Relaxed surfaces of Zn3PAs (I41/acd)

Miller indices refer to the conventional cell with roughly a = 11.4 Å, c = 23.1 Å. A slab's termination, or an adsorbate's site, needn't be the most stable one. Unless it was free, the lattice is the bulk crystal's, which may come from another functional.

A (112) slab (32 As, 32 P and 96 Zn atoms), relaxed in r2SCAN+rVV10:
160
Lattice="14.1023 0 0 0 16.2285 0 0 0 25.8386" pbc="T T F"
Zn 11.853 0.112 7.567
As 9.427 4.004 7.582
Zn 4.717 4.1 7.642
Zn 11.926 4.07 7.637
Zn 8.144 6.163 7.636
Zn 1.093 10.066 7.636
Zn 11.768 12.128 7.642
As 2.376 12.224 7.582
Zn 4.875 12.158 7.637
Zn 4.802 16.117 7.567
As 9.413 0.052 7.659
Zn 1.067 6.095 7.738
Zn 4.803 8.029 7.667
Zn 11.854 8.199 7.667
Zn 8.119 10.133 7.738
As 2.362 16.176 7.659
P 5.781 2.001 7.844
Zn 1.137 2.056 7.755
As 2.358 4.074 7.758
As 2.409 8.086 7.76
As 9.46 8.142 7.76
As 9.41 12.154 7.758
Zn 8.189 14.173 7.755
P 12.832 14.228 7.844
P 12.959 2.054 7.906
P 5.905 6.022 7.901
P 12.877 6.142 7.924
P 5.826 10.087 7.924
P 12.956 10.206 7.901
P 5.908 14.175 7.906
Zn 7.31 3.605 8.871
Zn 0.259 12.623 8.871
Zn 7.393 0.667 8.982
Zn 3.645 1.743 9.029
Zn 10.361 5.816 9.026
Zn 3.309 10.412 9.026
Zn 10.696 14.486 9.029
Zn 0.342 15.561 8.982
Zn 9.903 2.071 9.061
Zn 2.852 14.158 9.061
Zn 2.22 4.423 10.183
Zn 5.776 6.25 10.241
Zn 2.271 7.794 10.204
Zn 9.322 8.435 10.204
Zn 12.827 9.979 10.241
Zn 9.271 11.806 10.183
Zn 12.959 2.229 10.251
Zn 13.121 6.144 10.285
Zn 6.069 10.085 10.285
Zn 5.908 14 10.251
As 7.108 8.062 11.233
As 0.057 8.167 11.233
As 7.014 0.015 11.281
P 10.638 2.03 11.28
P 3.489 2.082 11.326
As 0.029 4.119 11.293
As 7.154 4.07 11.259
P 3.593 6.076 11.256
P 10.614 6.127 11.279
P 3.563 10.101 11.279
P 10.644 10.152 11.256
As 7.08 12.11 11.293
As 0.103 12.159 11.259
P 10.54 14.147 11.326
P 3.587 14.198 11.28
As 14.065 16.214 11.281
Zn 4.617 0.062 11.795
Zn 4.805 3.932 11.842
Zn 11.856 12.297 11.842
Zn 11.668 16.166 11.795
Zn 1.25 1.937 11.924
Zn 8.301 14.292 11.924
Zn 8.309 2.015 11.963
Zn 1.258 14.214 11.963
Zn 11.52 4.114 12.108
Zn 4.469 12.115 12.108
Zn 8.458 5.925 12.212
Zn 11.659 7.998 12.189
Zn 4.608 8.23 12.189
Zn 1.407 10.303 12.212
Zn 3.358 5.925 13.627
Zn 0.156 7.998 13.649
Zn 7.208 8.23 13.649
Zn 10.409 10.303 13.627
Zn 0.296 4.114 13.73
Zn 7.347 12.115 13.73
Zn 10.566 1.937 13.915
Zn 3.507 2.015 13.876
Zn 10.558 14.214 13.876
Zn 3.515 14.292 13.915
Zn 7.199 0.062 14.044
Zn 7.01 3.932 13.997
Zn 14.062 12.297 13.997
Zn 0.148 16.166 14.044
P 8.327 2.082 14.512
As 11.787 4.119 14.545
As 4.735 12.11 14.545
P 1.276 14.147 14.512
As 4.802 0.015 14.557
P 1.178 2.03 14.558
As 4.661 4.07 14.58
P 1.202 6.127 14.559
P 8.223 6.076 14.583
As 4.708 8.062 14.605
As 11.759 8.167 14.605
P 8.253 10.101 14.559
P 1.172 10.152 14.583
As 11.713 12.159 14.58
P 8.229 14.198 14.558
As 11.853 16.214 14.557
Zn 12.959 2.229 15.587
Zn 12.797 6.144 15.554
Zn 6.04 6.25 15.597
Zn 9.545 7.794 15.634
Zn 2.494 8.435 15.634
Zn 13.091 9.979 15.597
Zn 5.746 10.085 15.554
Zn 5.908 14 15.587
Zn 9.596 4.423 15.655
Zn 2.544 11.806 15.655
Zn 8.171 1.743 16.81
Zn 1.912 2.071 16.778
Zn 1.455 5.816 16.813
Zn 8.506 10.412 16.813
Zn 8.964 14.158 16.778
Zn 1.12 14.486 16.81
Zn 4.423 0.667 16.856
Zn 11.474 15.561 16.856
Zn 4.506 3.605 16.967
Zn 11.557 12.623 16.967
P 12.959 2.054 17.932
P 5.911 6.022 17.937
P 13.041 6.142 17.914
P 5.99 10.087 17.914
P 12.962 10.206 17.937
P 5.908 14.175 17.932
P 6.035 2.001 17.995
P 13.086 14.228 17.995
Zn 10.678 2.056 18.084
As 9.457 4.074 18.08
Zn 10.748 6.095 18.101
As 2.355 8.142 18.078
As 9.407 8.086 18.078
Zn 3.697 10.133 18.101
As 2.406 12.154 18.08
Zn 3.627 14.173 18.084
As 2.403 0.052 18.179
Zn 7.098 4.1 18.196
Zn 13.992 4.07 18.201
Zn 3.672 6.163 18.202
Zn 7.013 8.029 18.171
Zn 14.064 8.199 18.171
Zn 10.723 10.066 18.202
Zn 0.047 12.128 18.196
Zn 6.941 12.158 18.201
As 9.454 16.176 18.179
Zn 14.065 0.112 18.272
As 2.388 4.004 18.256
As 9.439 12.224 18.256
Zn 7.014 16.117 18.272
